Relaxed crystal structures

Mg4PtO6 (C2/m), relaxed in r2SCAN:
{"group": "C2/m", "cell": {"a": 5.238, "b": 8.829, "c": 5.183, "beta": 110.14}, "sites": [["Pt", "2a", 0, 0, 0], ["Mg", "4g", 0, 0.3409, 0], ["Mg", "4h", 0, 0.1707, 0.5], ["O", "4i", 0.7648, 0, 0.2376], ["O", "8j", 0.2242, 0.1729, 0.2362]]}

Mg4PtO6 (C2/m), relaxed in r2SCAN:
{"group": "C2/m", "cell": {"a": 8.494, "b": 8.496, "c": 6.67, "beta": 108.18}, "sites": [["Pt", "4i", 0.1689, 0, 0.1644], ["Mg", "8j", 0.4183, 0.2368, 0.1618], ["Mg", "2c", 0, 0, 0.5], ["Mg", "2d", 0, 0.5, 0.5], ["Mg", "4f", 0.25, 0.25, 0.5], ["O", "4i", 0.927, 0, 0.1605], ["O", "4i", 0.4085, 0, 0.185], ["O", "8j", 0.1677, 0.2383, 0.166], ["O", "4i", 0.2439, 0, 0.4803], ["O", "4h", 0, 0.2462, 0.5]]}

Ca4PtO6 (C2/m), relaxed in r2SCAN:
{"group": "C2/m", "cell": {"a": 9.476, "b": 9.372, "c": 7.414, "beta": 109.31}, "sites": [["Pt", "4i", 0.1603, 0, 0.1624], ["Ca", "8j", 0.4128, 0.2407, 0.1564], ["Ca", "2c", 0, 0, 0.5], ["Ca", "2d", 0, 0.5, 0.5], ["Ca", "4f", 0.25, 0.25, 0.5], ["O", "4i", 0.9338, 0, 0.1397], ["O", "4i", 0.3781, 0, 0.1766], ["O", "8j", 0.1637, 0.221, 0.1673], ["O", "4i", 0.2363, 0, 0.4569], ["O", "4h", 0, 0.2471, 0.5]]}

Ba4CeO6 (R-3c), relaxed in r2SCAN:
{"group": "R-3c", "cell": {"a": 10.639, "c": 13.027}, "sites": [["Ba", "6a", 0, 0, 0.25], ["Ba", "18e", 0.3556, 0, 0.25], ["Ce", "6b", 0, 0, 0], ["O", "36f", 0.0272, 0.185, 0.3979]]}

Ca4PtO6 (C2/m), relaxed in r2SCAN:
{"group": "C2/m", "cell": {"a": 5.85, "b": 9.483, "c": 5.748, "beta": 109.3}, "sites": [["Pt", "2a", 0, 0, 0], ["Ca", "4g", 0, 0.3422, 0], ["Ca", "4h", 0, 0.172, 0.5], ["O", "4i", 0.7925, 0, 0.2273], ["O", "8j", 0.2172, 0.159, 0.2228]]}

Mg4PdO6 (C2/m), relaxed in r2SCAN:
{"group": "C2/m", "cell": {"a": 8.462, "b": 8.457, "c": 6.654, "beta": 108.45}, "sites": [["Pd", "4i", 0.1679, 0, 0.1639], ["Mg", "8j", 0.4174, 0.2384, 0.1616], ["Mg", "2c", 0, 0, 0.5], ["Mg", "2d", 0, 0.5, 0.5], ["Mg", "4f", 0.25, 0.25, 0.5], ["O", "4i", 0.9271, 0, 0.1607], ["O", "4i", 0.4054, 0, 0.1831], ["O", "8j", 0.1673, 0.237, 0.1661], ["O", "4i", 0.2429, 0, 0.478], ["O", "4h", 0, 0.2467, 0.5]]}
